Relaxed surfaces of Mn2ReAlC (P4/mmm)

Miller indices refer to the conventional cell with roughly a = 3.9 Å, c = 4.0 Å. A slab's termination, or an adsorbate's site, needn't be the most stable one. Unless it was free, the lattice is the bulk crystal's, which may come from another functional.

A (001) slab (6 Al, 6 C, 12 Mn and 6 Re atoms), relaxed in r2SCAN with the first 10 atoms held:
30
Lattice="5.5685 0 0 0 5.6407 0 0 0 24.5562" pbc="T T F"
C 0 0 11.274
Mn 1.392 1.41 11.274
Mn 4.176 1.41 11.274
C 2.784 2.82 11.274
Mn 1.392 4.231 11.274
Mn 4.176 4.231 11.274
Re 0 0 13.282
Al 2.784 0 13.282
Al 0 2.82 13.282
Re 2.784 2.82 13.282
C 0 0 7.127
C 2.784 2.82 7.127
Mn 1.392 1.41 7.379
Mn 4.176 1.41 7.379
Mn 1.392 4.231 7.379
Mn 4.176 4.231 7.379
Re 0 0 9.282
Al 2.784 0 9.303
Al 0 2.82 9.303
Re 2.784 2.82 9.282
C 0 0 15.297
Mn 1.392 1.41 15.272
Mn 4.176 1.41 15.272
C 2.784 2.82 15.297
Mn 1.392 4.231 15.272
Mn 4.176 4.231 15.272
Re 0 0 17.175
Re 2.784 2.82 17.175
Al 2.784 0 17.324
Al 0 2.82 17.324

A (110) slab (8 Al, 8 C, 16 Mn and 8 Re atoms), relaxed in r2SCAN:
40
Lattice="5.5685 0 0 0 8.0289 0 0 0 25.8015" pbc="T T F"
Mn 4.285 0 7.397
Mn 4.285 4.014 7.397
C 2.661 0 8.534
C 2.661 4.014 8.534
Al 0.017 2.007 8.792
Re 2.806 2.007 8.751
Al 0.017 6.022 8.792
Re 2.806 6.022 8.751
Mn 1.351 0 9.995
Mn 1.351 4.014 9.995
Mn 4.137 0 10.095
Mn 4.137 4.014 10.095
Al 2.787 2.007 11.434
Al 2.787 6.022 11.434
C 0.018 0 11.499
Re 0.017 2.007 11.518
C 0.018 4.014 11.498
Re 0.017 6.022 11.518
Mn 1.41 0 12.894
Mn 4.194 0 12.908
Mn 1.41 4.014 12.894
Mn 4.194 4.014 12.908
C 2.802 0 14.303
Re 2.801 2.007 14.283
C 2.802 4.014 14.303
Re 2.801 6.022 14.283
Al 0.003 2.007 14.368
Al 0.003 6.022 14.368
Mn 1.353 0 15.706
Mn 1.353 4.014 15.706
Mn 4.136 0 15.806
Mn 4.136 4.014 15.806
Al 2.801 2.007 17.01
Al 2.801 6.022 17.01
Re 0.022 2.007 17.051
Re 0.022 6.022 17.051
C 5.445 0 17.267
C 5.445 4.014 17.267
Mn 1.501 0 18.405
Mn 1.501 4.014 18.405

A (111) slab (12 Al, 12 C, 24 Mn and 12 Re atoms), relaxed in r2SCAN:
60
Lattice="5.6411 0 0 -0.1444 9.6859 0 0 0 28.3666" pbc="T T F"
C 2.76 8.02 7.338
Mn 2.8 0.008 8.225
Mn 1.199 7.283 8.199
Mn 4.282 2.47 8.342
Al 2.725 4.802 8.44
Mn 5.559 4.765 8.351
Al 0.022 0.055 8.458
Re 3.999 7.258 8.51
Re 1.359 2.466 8.599
C 2.816 1.567 9.505
C -0.059 6.461 9.53
Mn 1.445 0.771 10.739
Re 4.217 0.754 10.715
Al 0.02 3.188 10.71
Mn 2.842 3.185 10.747
Re 1.393 5.676 10.716
Mn -0.061 8.04 10.727
Al 2.753 8.042 10.709
Mn 4.247 5.596 10.752
C 2.794 4.832 11.875
C -0.118 9.658 11.87
Mn 0.002 1.589 13.025
Al 2.833 1.586 13.017
Mn 1.383 4.022 13.013
Re 4.201 4.007 13.048
Al -0.044 6.436 13.016
Mn 2.781 6.432 13.032
Mn 4.146 8.85 13.036
Re 1.315 8.862 13.033
C 0.001 3.201 14.183
C 2.749 8.044 14.183
Re 1.442 2.394 15.318
Mn 0 4.813 15.341
Al 2.81 4.816 15.35
Mn 1.353 7.238 15.331
Re 4.183 7.226 15.334
Mn 2.717 9.655 15.334
Mn 4.26 2.38 15.354
Al -0.099 9.652 15.35
C 2.849 1.57 16.491
C -0.024 6.43 16.496
Mn 1.396 0.805 17.615
Mn 2.801 3.216 17.62
Mn 4.199 5.63 17.628
Mn -0.082 8.048 17.639
Re 4.251 0.726 17.651
Al -0.018 3.214 17.657
Re 1.426 5.647 17.651
Al 2.745 8.045 17.658
C -0.084 9.627 18.836
C 2.827 4.835 18.861
Re 4.284 3.936 19.767
Al 2.918 1.6 19.926
Al -0.019 6.347 19.908
Re 1.498 8.829 19.857
Mn 0.084 1.637 20.015
Mn 1.361 3.932 20.025
Mn 2.843 6.393 20.141
Mn 4.299 8.806 20.168
C 2.738 8.067 21.029
